Relaxed crystal structures

YOI (P4/nmm), relaxed in r2SCAN+D4:
{"group": "P4/nmm", "origin": 2, "cell": {"a": 3.926, "c": 9.324}, "sites": [["Y", "2c", 0.25, 0.25, 0.1163], ["O", "2a", 0.75, 0.25, 0], ["I", "2c", 0.25, 0.25, 0.6799]]}

Li4OI2 (I4/mmm), relaxed in r2SCAN+D4:
{"group": "I4/mmm", "cell": {"a": 4.072, "c": 15.666}, "sites": [["O", "2a", 0, 0, 0], ["Li", "4c", 0, 0.5, 0], ["Li", "4e", 0, 0, 0.1178], ["I", "4e", 0, 0, 0.3521]]}

Li4OI2 (I4/mmm), relaxed in r2SCAN:
{"group": "I4/mmm", "cell": {"a": 4.081, "c": 15.99}, "sites": [["O", "2a", 0, 0, 0], ["Li", "4c", 0, 0.5, 0], ["Li", "4e", 0, 0, 0.1155], ["I", "4e", 0, 0, 0.3538]]}

Li7O2I3 (I4/mmm), relaxed in r2SCAN+D4:
{"group": "I4/mmm", "cell": {"a": 4.094, "c": 23.87}, "sites": [["O", "4e", 0, 0, 0.0849], ["Li", "2a", 0, 0, 0], ["Li", "8g", 0, 0.5, 0.0873], ["Li", "4e", 0, 0, 0.1623], ["I", "2b", 0, 0, 0.5], ["I", "4e", 0, 0, 0.3166]]}

Li3OI (Cmcm), relaxed in r2SCAN+D4:
{"group": "Cmcm", "cell": {"a": 3.907, "b": 20.982, "c": 3.968}, "sites": [["O", "4c", 0, 0.0543, 0.25], ["Li", "4c", 0, 0.9635, 0.25], ["Li", "4c", 0, 0.5672, 0.25], ["Li", "4c", 0, 0.1434, 0.25], ["I", "4c", 0, 0.3298, 0.25]]}
